Relaxed structures from a DFT study of interstitial H inside the layer in free-standing monolayer 2H-MoSe2

They can include metastable forms and reference structures, such as a clean host or a free molecule. Learned potentials proposed many of the starting structures, and made any amorphous part.

A slab (HMo36Se72, charge -1), relaxed in HSE06:
109
Lattice="19.6876 0 0 -9.8438 17.05 0 0 0 19" pbc="T T F"
Se 9.841 1.893 7.849
Se -1.639 4.811 7.803
Se 0.005 7.599 7.849
Se 13.126 7.583 7.849
Se -4.916 10.423 7.847
Se -1.637 10.428 7.847
Se 1.64 10.424 7.847
Se 4.92 10.417 7.849
Se 11.489 10.417 7.849
Se -3.272 13.259 7.847
Se -0.001 13.26 7.847
Se -8.139 16.067 7.804
Se -4.901 16.096 7.849
Se -1.637 16.099 7.847
Se 4.87 16.072 7.797
Se -0.016 1.885 7.874
Se 3.279 1.887 7.854
Se 6.563 1.892 7.85
Se 13.122 1.889 7.853
Se 16.399 1.909 7.865
Se 1.633 4.737 7.854
Se 4.917 4.733 7.853
Se 8.202 4.735 7.85
Se 11.487 4.735 7.853
Se 14.769 4.746 7.852
Se -3.283 7.598 7.851
Se 3.28 7.578 7.85
Se 6.562 7.576 7.85
Se 9.844 7.577 7.85
Se 8.204 10.421 7.853
Se -6.546 13.249 7.851
Se 3.273 13.253 7.851
Se 6.557 13.259 7.854
Se 9.854 13.258 7.853
Se 1.63 16.099 7.851
Se 8.211 16.086 7.865
Mo 9.838 -0.001 9.5
H 17.72 0.757 9.498
Mo 1.648 2.845 9.5
Mo 4.923 2.835 9.5
Mo 8.203 2.841 9.499
Mo 11.479 2.836 9.499
Mo 14.745 2.857 9.499
Mo -1.635 3.007 9.5
Mo -3.272 5.708 9.499
Mo -0.009 5.712 9.5
Mo 3.277 5.687 9.5
Mo 6.561 5.682 9.499
Mo 9.843 5.683 9.499
Mo 13.127 5.693 9.499
Mo -4.924 8.537 9.499
Mo -1.638 8.542 9.5
Mo 1.645 8.537 9.5
Mo 4.922 8.524 9.499
Mo 8.203 8.523 9.499
Mo 11.485 8.525 9.499
Mo -6.553 11.359 9.499
Mo -3.276 11.369 9.5
Mo 0.001 11.371 9.5
Mo 3.278 11.361 9.5
Mo 6.556 11.363 9.499
Mo 9.853 11.362 9.499
Mo -8.177 14.203 9.5
Mo -4.906 14.201 9.5
Mo -1.636 14.207 9.5
Mo 1.633 14.203 9.5
Mo 4.904 14.209 9.5
Mo 8.206 14.181 9.5
Mo -9.701 16.972 9.5
Mo -6.543 17.028 9.5
Mo -3.269 17.046 9.5
Mo 3.273 17.033 9.5
Mo 6.438 16.978 9.499
Se -0.016 1.885 11.126
Se 3.279 1.887 11.145
Se 6.563 1.893 11.149
Se 9.841 1.893 11.15
Se 13.122 1.89 11.145
Se 16.398 1.909 11.133
Se 1.633 4.737 11.145
Se 4.917 4.733 11.146
Se 8.202 4.735 11.148
Se 11.487 4.735 11.145
Se 14.768 4.746 11.146
Se -3.283 7.598 11.148
Se 3.28 7.578 11.149
Se 6.562 7.576 11.148
Se 9.844 7.577 11.148
Se 13.126 7.582 11.15
Se 4.92 10.416 11.15
Se 8.204 10.42 11.146
Se 11.489 10.417 11.15
Se -6.546 13.249 11.148
Se 3.273 13.253 11.149
Se 6.557 13.259 11.146
Se 9.854 13.257 11.146
Se -4.901 16.096 11.15
Se 1.63 16.099 11.149
Se 8.21 16.087 11.134
Se -1.639 4.811 11.196
Se 0.005 7.599 11.15
Se -4.916 10.423 11.152
Se -1.637 10.428 11.152
Se 1.64 10.424 11.152
Se -3.272 13.259 11.152
Se -0.001 13.26 11.152
Se -8.14 16.067 11.196
Se -1.636 16.099 11.152
Se 4.871 16.073 11.203

A slab (HMo36Se72, charge -2, net moment 1 μB), relaxed in r2SCAN+rVV10:
109
Lattice="19.822 0 0 -9.911 17.1663 0 0 0 19" pbc="T T F"
Se 3.295 1.906 7.849
Se 6.606 1.909 7.846
Se 9.918 1.909 7.847
Se 13.229 1.907 7.847
Se -1.65 4.846 7.786
Se 4.951 4.767 7.845
Se 8.261 4.767 7.847
Se 11.574 4.765 7.847
Se 3.302 7.632 7.845
Se 6.608 7.625 7.847
Se 9.915 7.625 7.848
Se 13.222 7.632 7.847
Se -3.303 7.654 7.847
Se 0.005 7.655 7.845
Se -4.951 10.501 7.841
Se -1.65 10.508 7.844
Se 1.653 10.499 7.842
Se 4.954 10.487 7.846
Se 8.261 10.485 7.845
Se 11.57 10.487 7.846
Se 6.602 13.338 7.847
Se 9.921 13.341 7.849
Se -6.602 13.352 7.846
Se -3.3 13.359 7.845
Se 0.001 13.36 7.846
Se 3.302 13.351 7.847
Se -8.242 16.197 7.809
Se -4.954 16.217 7.847
Se -1.651 16.218 7.843
Se 1.655 16.217 7.849
Se 4.941 16.196 7.813
Se 8.26 16.158 7.822
Se -0.014 1.918 7.854
Se 16.543 1.913 7.857
Se 1.643 4.778 7.851
Se 14.883 4.775 7.851
Mo 6.613 0.002 9.5
Mo 9.907 0 9.5
H 18.212 0.738 9.497
Mo 1.653 2.871 9.5
Mo 4.954 2.864 9.5
Mo 8.261 2.861 9.5
Mo 11.574 2.86 9.5
Mo 14.87 2.866 9.5
Mo -1.648 3.043 9.5
Mo -3.276 5.747 9.5
Mo -0.024 5.748 9.5
Mo 3.305 5.726 9.5
Mo 6.604 5.717 9.5
Mo 9.92 5.716 9.5
Mo 13.222 5.724 9.5
Mo -4.954 8.603 9.5
Mo -1.648 8.606 9.5
Mo 1.657 8.601 9.5
Mo 4.956 8.58 9.5
Mo 8.261 8.581 9.5
Mo 11.568 8.581 9.5
Mo -6.598 11.445 9.5
Mo 3.3 11.442 9.5
Mo 6.608 11.433 9.5
Mo 9.914 11.433 9.5
Mo -3.306 11.453 9.5
Mo 0.006 11.453 9.5
Mo -8.248 14.313 9.5
Mo -4.952 14.309 9.5
Mo -1.65 14.316 9.5
Mo 1.652 14.308 9.5
Mo 4.952 14.309 9.5
Mo 8.259 14.273 9.5
Mo -9.85 17.109 9.499
Mo 6.55 17.106 9.5
Mo -6.622 17.152 9.5
Mo 3.321 17.158 9.5
Se -0.014 1.917 11.145
Se 16.543 1.913 11.142
Se 1.643 4.778 11.149
Se 14.883 4.775 11.149
Se 3.295 1.906 11.15
Se 6.606 1.909 11.154
Se 9.918 1.909 11.153
Se 13.229 1.907 11.154
Se -1.65 4.846 11.214
Se 4.951 4.767 11.155
Se 8.261 4.767 11.153
Se 11.574 4.765 11.153
Se 3.302 7.632 11.154
Se 6.608 7.625 11.153
Se 9.915 7.625 11.152
Se 13.221 7.632 11.153
Se -3.303 7.654 11.153
Se 0.005 7.655 11.155
Se -4.952 10.501 11.158
Se -1.65 10.508 11.156
Se 1.653 10.499 11.158
Se 4.955 10.487 11.154
Se 8.261 10.485 11.155
Se 11.57 10.487 11.153
Se 6.602 13.338 11.153
Se 9.921 13.341 11.151
Se -6.602 13.352 11.153
Se -3.301 13.359 11.155
Se 0.001 13.36 11.154
Se 3.303 13.351 11.153
Se -8.242 16.197 11.19
Se -4.954 16.217 11.152
Se -1.651 16.218 11.157
Se 1.655 16.217 11.151
Se 4.941 16.196 11.187
Se 8.26 16.159 11.176

A slab (HMo36Se72, charge -2, net moment 1 μB), relaxed in r2SCAN+rVV10:
109
Lattice="19.822 0 0 -9.911 17.1663 0 0 0 19" pbc="T T F"
Se 3.292 1.905 7.846
Se 6.603 1.907 7.847
Se 9.915 1.907 7.846
Se 13.227 1.904 7.85
Se -1.651 4.843 7.786
Se 4.948 4.763 7.847
Se 8.26 4.765 7.847
Se 11.57 4.764 7.845
Se 3.3 7.63 7.846
Se 6.606 7.623 7.848
Se 9.913 7.622 7.847
Se 13.219 7.629 7.846
Se -3.306 7.652 7.845
Se 0.002 7.652 7.847
Se -4.954 10.497 7.842
Se -1.651 10.506 7.844
Se 1.65 10.499 7.842
Se 4.952 10.485 7.847
Se 8.26 10.483 7.845
Se 11.567 10.485 7.846
Se -6.604 13.349 7.847
Se 3.301 13.35 7.846
Se 6.599 13.338 7.849
Se 9.919 13.336 7.847
Se -3.303 13.358 7.846
Se -0.001 13.357 7.845
Se -8.243 16.195 7.814
Se -4.957 16.215 7.849
Se -1.65 16.216 7.843
Se 1.653 16.215 7.847
Se 4.94 16.194 7.809
Se 8.259 16.155 7.822
Se -0.02 1.912 7.856
Se 16.537 1.914 7.855
Se 1.639 4.774 7.852
Se 14.879 4.775 7.852
Mo 9.908 0 9.5
H 18.15 0.735 9.5
Mo 1.652 2.865 9.5
Mo 4.948 2.858 9.5
Mo 8.26 2.859 9.5
Mo 11.568 2.861 9.5
Mo 14.869 2.867 9.5
Mo -1.651 3.04 9.5
Mo -3.276 5.746 9.5
Mo -0.026 5.746 9.5
Mo 3.3 5.723 9.5
Mo 6.602 5.714 9.5
Mo 9.917 5.714 9.5
Mo 13.216 5.723 9.5
Mo -4.957 8.599 9.5
Mo -1.652 8.604 9.5
Mo 1.653 8.6 9.5
Mo 4.954 8.578 9.5
Mo 8.26 8.579 9.5
Mo 11.565 8.578 9.5
Mo -6.601 11.44 9.5
Mo 3.297 11.443 9.5
Mo 6.607 11.431 9.5
Mo 9.913 11.432 9.5
Mo -3.308 11.451 9.5
Mo 0.004 11.451 9.5
Mo -8.254 14.307 9.5
Mo -4.954 14.306 9.5
Mo -1.652 14.314 9.5
Mo 1.651 14.307 9.5
Mo 4.947 14.31 9.5
Mo 8.261 14.27 9.5
Mo -9.854 17.105 9.5
Mo 3.321 17.149 9.5
Mo 6.548 17.105 9.5
Mo -6.622 17.156 9.5
Mo -3.298 17.164 9.5
Se -0.02 1.912 11.144
Se 16.537 1.914 11.145
Se 1.639 4.774 11.148
Se 14.879 4.775 11.148
Se 3.292 1.905 11.154
Se 6.603 1.907 11.153
Se 9.915 1.907 11.154
Se 13.227 1.904 11.151
Se -1.651 4.843 11.214
Se 4.948 4.763 11.153
Se 8.26 4.765 11.153
Se 11.57 4.764 11.155
Se 3.3 7.63 11.154
Se 6.606 7.623 11.152
Se 9.913 7.622 11.153
Se 13.219 7.629 11.154
Se -3.306 7.652 11.155
Se 0.002 7.652 11.153
Se -4.954 10.497 11.158
Se -1.651 10.506 11.156
Se 1.65 10.499 11.158
Se 4.952 10.485 11.153
Se 8.26 10.483 11.155
Se 11.567 10.485 11.154
Se -6.604 13.349 11.153
Se 3.301 13.35 11.154
Se 6.599 13.338 11.151
Se 9.919 13.336 11.153
Se -3.303 13.358 11.154
Se -0.001 13.357 11.155
Se -8.243 16.195 11.187
Se -4.957 16.215 11.151
Se -1.65 16.216 11.157
Se 1.653 16.215 11.153
Se 4.94 16.194 11.191
Se 8.259 16.155 11.178

A slab (HMo36Se72, charge -2, net moment 1 μB), relaxed in r2SCAN+rVV10:
109
Lattice="19.822 0 0 -9.911 17.1663 0 0 0 19" pbc="T T F"
Se 3.306 1.901 7.849
Se 6.61 1.905 7.846
Se 9.914 1.906 7.845
Se 13.217 1.903 7.849
Se -1.647 4.825 7.798
Se 4.954 4.764 7.846
Se 8.261 4.767 7.846
Se 11.568 4.766 7.845
Se -3.301 7.643 7.847
Se 0.006 7.646 7.844
Se 3.304 7.629 7.847
Se 6.609 7.627 7.848
Se 9.914 7.628 7.847
Se 13.22 7.632 7.846
Se -4.947 10.492 7.841
Se -1.646 10.498 7.844
Se 1.654 10.494 7.841
Se 4.958 10.49 7.846
Se 8.262 10.493 7.847
Se 11.569 10.489 7.846
Se -6.593 13.344 7.848
Se -3.293 13.349 7.844
Se 3.302 13.347 7.848
Se 9.923 13.35 7.847
Se 0.003 13.351 7.844
Se 6.606 13.352 7.848
Se -8.206 16.184 7.8
Se -4.936 16.208 7.845
Se -1.646 16.211 7.841
Se 1.648 16.211 7.847
Se 4.917 16.187 7.792
Se -0.004 1.904 7.856
Se 16.517 1.921 7.854
Se 1.646 4.772 7.851
Se 14.875 4.776 7.85
Se 8.277 16.199 7.853
H 17.868 0.775 9.5
Mo 1.66 2.863 9.5
Mo 4.96 2.86 9.5
Mo 8.262 2.86 9.5
Mo 11.563 2.86 9.5
Mo 14.856 2.871 9.5
Mo -1.627 3.007 9.5
Mo -3.279 5.736 9.5
Mo -0.022 5.742 9.5
Mo 3.307 5.722 9.5
Mo 6.606 5.716 9.5
Mo 9.916 5.718 9.5
Mo 13.215 5.725 9.5
Mo -4.952 8.594 9.5
Mo -1.646 8.596 9.5
Mo 1.655 8.596 9.5
Mo 4.957 8.583 9.5
Mo 8.262 8.586 9.5
Mo 11.567 8.582 9.5
Mo -6.593 11.437 9.5
Mo -3.3 11.443 9.5
Mo 0.008 11.446 9.5
Mo 3.299 11.438 9.5
Mo 6.608 11.444 9.5
Mo 9.917 11.441 9.5
Mo -8.238 14.311 9.5
Mo -4.939 14.301 9.5
Mo -1.645 14.308 9.5
Mo 1.649 14.303 9.5
Mo 4.947 14.315 9.5
Mo 8.266 14.283 9.5
Mo -9.77 17.116 9.5
Mo -6.599 17.141 9.5
Mo 3.31 17.15 9.5
Mo 6.498 17.098 9.5
Mo -3.288 17.163 9.5
Mo -0.004 17.164 9.5
Se -0.004 1.904 11.144
Se 16.518 1.921 11.146
Se 1.646 4.772 11.149
Se 14.875 4.776 11.15
Se 8.277 16.199 11.146
Se 3.306 1.901 11.151
Se 6.61 1.905 11.154
Se 9.914 1.906 11.155
Se 13.217 1.903 11.151
Se -1.647 4.825 11.202
Se 4.954 4.764 11.154
Se 8.261 4.767 11.154
Se 11.568 4.766 11.155
Se -3.301 7.643 11.153
Se 0.006 7.646 11.156
Se 3.304 7.629 11.153
Se 6.609 7.627 11.153
Se 9.914 7.628 11.153
Se 13.22 7.632 11.154
Se -4.947 10.492 11.159
Se -1.646 10.498 11.156
Se 1.654 10.494 11.159
Se 4.958 10.49 11.154
Se 8.262 10.493 11.154
Se 11.569 10.489 11.154
Se -6.593 13.344 11.152
Se -3.293 13.349 11.156
Se 3.302 13.347 11.152
Se 9.923 13.35 11.152
Se 0.003 13.351 11.156
Se 6.606 13.353 11.152
Se -8.206 16.184 11.2
Se -4.936 16.208 11.154
Se -1.646 16.211 11.159
Se 1.648 16.211 11.153
Se 4.917 16.187 11.208

A slab (HMo36Se72, charge -2, net moment 3 μB), relaxed in r2SCAN+rVV10:
109
Lattice="19.822 0 0 -9.911 17.1663 0 0 0 19" pbc="T T F"
Se 6.607 1.902 7.844
Se 9.905 1.905 7.847
Se 13.2 1.907 7.848
Se 16.466 1.933 7.825
Se -1.658 4.785 7.819
Se 1.645 4.755 7.843
Se 4.948 4.761 7.848
Se 8.254 4.766 7.845
Se 11.557 4.771 7.847
Se 14.857 4.782 7.844
Se -3.302 7.63 7.845
Se 0.002 7.624 7.848
Se 3.302 7.623 7.847
Se 6.606 7.628 7.849
Se 9.907 7.632 7.847
Se 13.212 7.634 7.847
Se -4.946 10.486 7.843
Se -1.644 10.483 7.844
Se 1.657 10.487 7.845
Se 4.959 10.492 7.845
Se 8.261 10.498 7.848
Se 11.567 10.491 7.843
Se -6.587 13.335 7.847
Se -3.288 13.341 7.845
Se 0.008 13.345 7.845
Se 3.308 13.35 7.848
Se 6.613 13.362 7.847
Se -8.19 16.171 7.778
Se -4.934 16.201 7.847
Se -1.644 16.206 7.844
Se 1.653 16.209 7.845
Se 4.937 16.207 7.814
Se 8.28 16.218 7.849
Se -0.003 1.88 7.856
Se 3.302 1.892 7.851
Se 9.924 13.357 7.852
H 17.977 1.026 9.5
Mo -1.673 2.929 9.5
Mo 1.655 2.859 9.5
Mo 4.96 2.853 9.5
Mo 8.252 2.861 9.5
Mo 11.553 2.864 9.5
Mo 14.832 2.884 9.5
Mo -3.305 5.725 9.5
Mo -0.009 5.71 9.5
Mo 3.294 5.714 9.5
Mo 6.603 5.715 9.5
Mo 9.903 5.723 9.5
Mo 13.21 5.726 9.5
Mo -4.95 8.586 9.5
Mo -1.651 8.581 9.5
Mo 1.655 8.584 9.5
Mo 4.952 8.585 9.5
Mo 8.259 8.589 9.5
Mo 11.559 8.589 9.5
Mo -6.598 11.43 9.5
Mo -3.292 11.432 9.5
Mo 0.004 11.437 9.5
Mo 3.307 11.438 9.5
Mo 9.922 11.441 9.5
Mo 6.606 11.45 9.5
Mo -8.223 14.318 9.5
Mo -4.936 14.294 9.5
Mo -1.64 14.301 9.5
Mo 1.653 14.305 9.5
Mo 4.958 14.323 9.5
Mo 8.265 14.302 9.5
Mo -9.748 17.064 9.5
Mo -6.6 17.127 9.5
Mo 6.541 17.142 9.5
Mo -3.292 17.162 9.5
Mo 0.003 17.158 9.5
Mo 3.303 17.157 9.5
Se -0.003 1.88 11.144
Se 3.302 1.892 11.149
Se 9.924 13.357 11.148
Se 6.607 1.902 11.156
Se 9.904 1.905 11.154
Se 13.2 1.907 11.153
Se 16.466 1.933 11.175
Se -1.658 4.785 11.182
Se 1.645 4.755 11.157
Se 4.948 4.761 11.153
Se 8.254 4.766 11.155
Se 11.557 4.771 11.154
Se 14.857 4.782 11.156
Se -3.302 7.63 11.155
Se 0.002 7.624 11.152
Se 3.302 7.623 11.153
Se 6.606 7.628 11.152
Se 9.907 7.632 11.153
Se 13.212 7.634 11.154
Se -4.947 10.486 11.157
Se -1.644 10.483 11.157
Se 1.657 10.487 11.155
Se 4.959 10.492 11.155
Se 8.261 10.498 11.152
Se 11.567 10.491 11.157
Se -6.587 13.335 11.153
Se -3.288 13.341 11.155
Se 0.008 13.345 11.155
Se 3.308 13.35 11.152
Se 6.613 13.362 11.154
Se -8.19 16.171 11.222
Se -4.934 16.201 11.153
Se -1.644 16.206 11.156
Se 1.653 16.209 11.156
Se 4.937 16.207 11.187
Se 8.28 16.218 11.152

A slab (HMo36Se72, charge -2, net moment 1 μB), relaxed in r2SCAN+rVV10:
109
Lattice="19.822 0 0 -9.911 17.1663 0 0 0 19" pbc="T T F"
Se 3.298 1.899 7.85
Se 6.608 1.907 7.847
Se 9.913 1.908 7.847
Se 13.218 1.907 7.849
Se 16.507 1.928 7.84
Se -1.652 4.824 7.8
Se 1.645 4.767 7.847
Se 4.949 4.765 7.848
Se 8.259 4.769 7.848
Se 11.568 4.77 7.846
Se 14.87 4.782 7.846
Se -3.301 7.646 7.848
Se 0.006 7.643 7.848
Se 3.304 7.629 7.847
Se 6.609 7.629 7.847
Se 9.913 7.631 7.847
Se 13.219 7.635 7.846
Se -4.948 10.496 7.842
Se -1.644 10.499 7.845
Se 1.658 10.497 7.842
Se 4.958 10.491 7.845
Se 8.263 10.491 7.844
Se 11.57 10.491 7.845
Se -6.592 13.344 7.846
Se 9.926 13.347 7.85
Se -3.291 13.353 7.844
Se 0.006 13.355 7.845
Se 3.308 13.351 7.846
Se -8.212 16.186 7.797
Se -4.942 16.21 7.847
Se -1.644 16.213 7.842
Se 1.656 16.215 7.847
Se 4.939 16.203 7.806
Se 8.271 16.189 7.838
Se -0.015 1.898 7.859
Se 6.61 13.353 7.851
Mo 9.912 -0.001 9.5
H 17.999 0.84 9.5
Mo 1.654 2.864 9.5
Mo 4.953 2.858 9.5
Mo 8.261 2.862 9.5
Mo 11.565 2.864 9.5
Mo 14.857 2.881 9.5
Mo -1.659 3.001 9.5
Mo -3.29 5.738 9.5
Mo -0.013 5.733 9.5
Mo 3.299 5.721 9.5
Mo 6.603 5.721 9.5
Mo 9.916 5.722 9.5
Mo 13.217 5.729 9.5
Mo -4.953 8.599 9.5
Mo -1.646 8.598 9.5
Mo 1.658 8.598 9.5
Mo 4.958 8.583 9.5
Mo 8.261 8.587 9.5
Mo 11.566 8.585 9.5
Mo -6.594 11.44 9.5
Mo -3.299 11.447 9.5
Mo 0.011 11.448 9.5
Mo 3.306 11.443 9.5
Mo 6.612 11.439 9.5
Mo 9.916 11.437 9.5
Mo -8.234 14.315 9.5
Mo -4.941 14.301 9.5
Mo -1.643 14.312 9.5
Mo 1.657 14.307 9.5
Mo 4.951 14.323 9.5
Mo 8.27 14.288 9.5
Mo -9.793 17.088 9.5
Mo -6.606 17.142 9.5
Mo 6.541 17.126 9.5
Mo -3.29 17.163 9.5
Mo 3.317 17.155 9.5
Se -0.016 1.898 11.141
Se 6.61 13.353 11.149
Se 3.298 1.899 11.15
Se 6.608 1.907 11.153
Se 9.913 1.908 11.153
Se 13.219 1.907 11.151
Se 16.507 1.928 11.16
Se -1.652 4.824 11.2
Se 1.645 4.767 11.153
Se 4.949 4.765 11.153
Se 8.26 4.769 11.152
Se 11.568 4.77 11.154
Se 14.87 4.782 11.154
Se -3.301 7.646 11.153
Se 0.006 7.643 11.152
Se 3.304 7.629 11.154
Se 6.609 7.629 11.154
Se 9.913 7.631 11.153
Se 13.219 7.635 11.154
Se -4.948 10.496 11.159
Se -1.644 10.499 11.155
Se 1.658 10.497 11.158
Se 4.958 10.491 11.155
Se 8.263 10.491 11.156
Se 11.57 10.491 11.155
Se -6.592 13.345 11.155
Se 9.926 13.348 11.15
Se -3.291 13.353 11.156
Se 0.006 13.355 11.155
Se 3.308 13.352 11.154
Se -8.212 16.186 11.203
Se -4.942 16.21 11.153
Se -1.644 16.213 11.158
Se 1.656 16.215 11.153
Se 4.939 16.203 11.194
Se 8.271 16.189 11.162

A slab (HMo36Se72, charge -2, net moment 1 μB), relaxed in HSE06:
109
Lattice="19.6876 0 0 -9.8438 17.05 0 0 0 19" pbc="T T F"
Se -1.647 4.81 7.798
Se -4.916 10.422 7.849
Se 1.642 10.427 7.85
Se -3.27 13.26 7.849
Se 0.003 13.262 7.85
Se -8.142 16.059 7.796
Se -1.632 16.1 7.849
Se 4.892 16.085 7.807
Se -0.031 1.876 7.88
Se 3.271 1.882 7.856
Se 6.56 1.891 7.852
Se 9.842 1.893 7.852
Se 13.125 1.892 7.858
Se 16.396 1.911 7.86
Se 1.625 4.732 7.857
Se 4.911 4.729 7.856
Se 8.201 4.734 7.854
Se 11.486 4.736 7.855
Se 14.766 4.748 7.857
Se -3.285 7.599 7.852
Se 0.002 7.594 7.856
Se 3.277 7.576 7.853
Se 6.56 7.575 7.854
Se 9.843 7.576 7.852
Se 13.126 7.581 7.852
Se -1.635 10.428 7.85
Se 4.92 10.417 7.851
Se 8.204 10.419 7.853
Se 11.489 10.417 7.851
Se -6.544 13.247 7.851
Se 3.28 13.259 7.853
Se 6.56 13.261 7.855
Se 9.855 13.253 7.854
Se -4.906 16.095 7.855
Se 1.639 16.103 7.853
Se 8.214 16.08 7.856
Mo 9.842 -0.002 9.5
H 17.804 0.792 9.498
Mo 1.638 2.839 9.499
Mo 4.918 2.832 9.499
Mo 8.202 2.838 9.499
Mo 11.479 2.841 9.5
Mo 14.75 2.859 9.501
Mo -1.655 3.016 9.501
Mo -3.272 5.709 9.501
Mo -0.023 5.7 9.501
Mo 3.272 5.683 9.499
Mo 6.556 5.678 9.499
Mo 9.845 5.682 9.5
Mo 13.123 5.69 9.501
Mo -4.924 8.537 9.5
Mo -1.641 8.543 9.5
Mo 1.644 8.541 9.5
Mo 4.919 8.524 9.499
Mo 8.204 8.525 9.499
Mo 11.484 8.524 9.499
Mo -6.552 11.358 9.499
Mo -3.277 11.368 9.499
Mo 0.006 11.371 9.5
Mo 3.28 11.365 9.499
Mo 6.56 11.361 9.499
Mo 9.849 11.36 9.499
Mo -8.176 14.202 9.499
Mo -4.906 14.198 9.499
Mo -1.633 14.21 9.499
Mo 1.64 14.208 9.5
Mo 4.911 14.22 9.5
Mo 8.211 14.183 9.498
Mo -9.7 16.949 9.5
Mo -6.558 17.021 9.499
Mo -3.265 17.044 9.499
Mo 3.287 17.033 9.5
Mo 6.472 16.994 9.499
Se -0.031 1.876 11.12
Se 3.272 1.882 11.142
Se 6.56 1.891 11.145
Se 9.841 1.892 11.148
Se 13.125 1.891 11.143
Se 16.397 1.91 11.142
Se 1.626 4.732 11.143
Se 4.911 4.729 11.142
Se 8.201 4.734 11.144
Se 11.485 4.736 11.146
Se 14.766 4.748 11.145
Se -3.285 7.6 11.149
Se 0.002 7.594 11.144
Se 3.278 7.576 11.146
Se 6.56 7.575 11.144
Se 9.842 7.576 11.146
Se 13.125 7.582 11.148
Se -1.635 10.429 11.15
Se 1.643 10.427 11.149
Se 4.92 10.417 11.147
Se 8.204 10.419 11.145
Se 11.488 10.417 11.147
Se -6.545 13.247 11.147
Se -3.27 13.26 11.149
Se 0.003 13.262 11.149
Se 3.281 13.259 11.146
Se 6.561 13.26 11.142
Se 9.855 13.254 11.143
Se -4.905 16.095 11.143
Se -1.633 16.1 11.15
Se 1.639 16.103 11.147
Se 8.214 16.079 11.143
Se -1.647 4.81 11.204
Se -4.917 10.423 11.15
Se -8.141 16.059 11.203
Se 4.893 16.084 11.192

A slab (HMo36Se72, charge +1), relaxed in HSE06:
109
Lattice="19.6876 0 0 -9.8438 17.05 0 0 0 19" pbc="T T F"
Se 0.03 1.909 7.832
Se 3.291 1.894 7.848
Se 6.566 1.893 7.849
Se 9.841 1.893 7.849
Se 13.116 1.894 7.848
Se 16.377 1.909 7.831
Se -1.64 4.732 7.844
Se 1.648 4.74 7.848
Se 4.926 4.735 7.85
Se 8.204 4.734 7.849
Se 11.481 4.735 7.85
Se 14.759 4.74 7.848
Se 3.284 7.577 7.848
Se 6.564 7.574 7.849
Se 9.843 7.574 7.849
Se 13.123 7.577 7.848
Se 4.922 10.413 7.849
Se 8.204 10.412 7.849
Se 11.485 10.413 7.849
Se 6.561 13.248 7.848
Se 9.847 13.248 7.848
Se -8.204 16.1 7.845
Se 4.924 16.1 7.845
Se 8.204 16.065 7.831
Se -3.282 7.573 7.851
Se 0.001 7.573 7.851
Se -4.923 10.416 7.851
Se -1.64 10.416 7.85
Se 1.642 10.416 7.851
Se -6.565 13.259 7.851
Se -3.282 13.259 7.851
Se 0.001 13.259 7.851
Se 3.284 13.259 7.851
Se -4.923 16.101 7.851
Se -1.64 16.101 7.851
Se 1.643 16.101 7.851
Mo 3.275 0 9.501
Mo 6.562 0 9.501
Mo 9.845 0 9.501
Mo 13.132 0 9.5
H 18.047 0.944 9.499
Mo -1.64 2.844 9.5
Mo 1.655 2.846 9.5
Mo 4.926 2.84 9.501
Mo 8.204 2.84 9.501
Mo 11.481 2.84 9.501
Mo 14.752 2.847 9.5
Mo 0 5.673 9.5
Mo 3.285 5.684 9.501
Mo 6.564 5.681 9.501
Mo 9.843 5.681 9.501
Mo 13.122 5.684 9.501
Mo 16.407 5.673 9.5
Mo -1.64 8.52 9.501
Mo 1.643 8.52 9.501
Mo 4.923 8.521 9.501
Mo 8.204 8.52 9.501
Mo 11.484 8.521 9.501
Mo 14.764 8.52 9.501
Mo -3.282 11.364 9.501
Mo 0.001 11.364 9.501
Mo 3.285 11.363 9.501
Mo 6.562 11.359 9.501
Mo 9.845 11.359 9.501
Mo 13.122 11.363 9.501
Mo -4.924 14.207 9.501
Mo -1.64 14.207 9.501
Mo 1.644 14.207 9.501
Mo 4.928 14.209 9.5
Mo 8.204 14.19 9.5
Mo 11.479 14.209 9.501
Mo -9.839 17.045 9.5
Mo 6.559 17.044 9.5
Se 0.03 1.909 11.168
Se 3.291 1.894 11.153
Se 6.566 1.893 11.153
Se 9.842 1.893 11.153
Se 13.116 1.894 11.153
Se 16.377 1.909 11.168
Se -1.64 4.732 11.156
Se 1.648 4.74 11.153
Se 4.925 4.735 11.152
Se 8.204 4.734 11.153
Se 11.482 4.735 11.152
Se 14.759 4.74 11.153
Se -3.281 7.573 11.15
Se 0.001 7.573 11.15
Se 3.284 7.577 11.153
Se 6.564 7.574 11.152
Se 9.843 7.574 11.153
Se 13.123 7.577 11.153
Se -4.923 10.416 11.151
Se -1.64 10.416 11.151
Se 1.642 10.416 11.151
Se 4.922 10.413 11.153
Se 8.203 10.412 11.152
Se 11.485 10.413 11.153
Se 6.561 13.249 11.153
Se 9.846 13.249 11.153
Se -6.565 13.259 11.151
Se -3.282 13.259 11.151
Se 0.001 13.259 11.151
Se 3.284 13.259 11.15
Se -8.205 16.101 11.156
Se -4.924 16.102 11.15
Se -1.64 16.101 11.151
Se 1.643 16.102 11.15
Se 4.924 16.101 11.156
Se 8.203 16.065 11.169
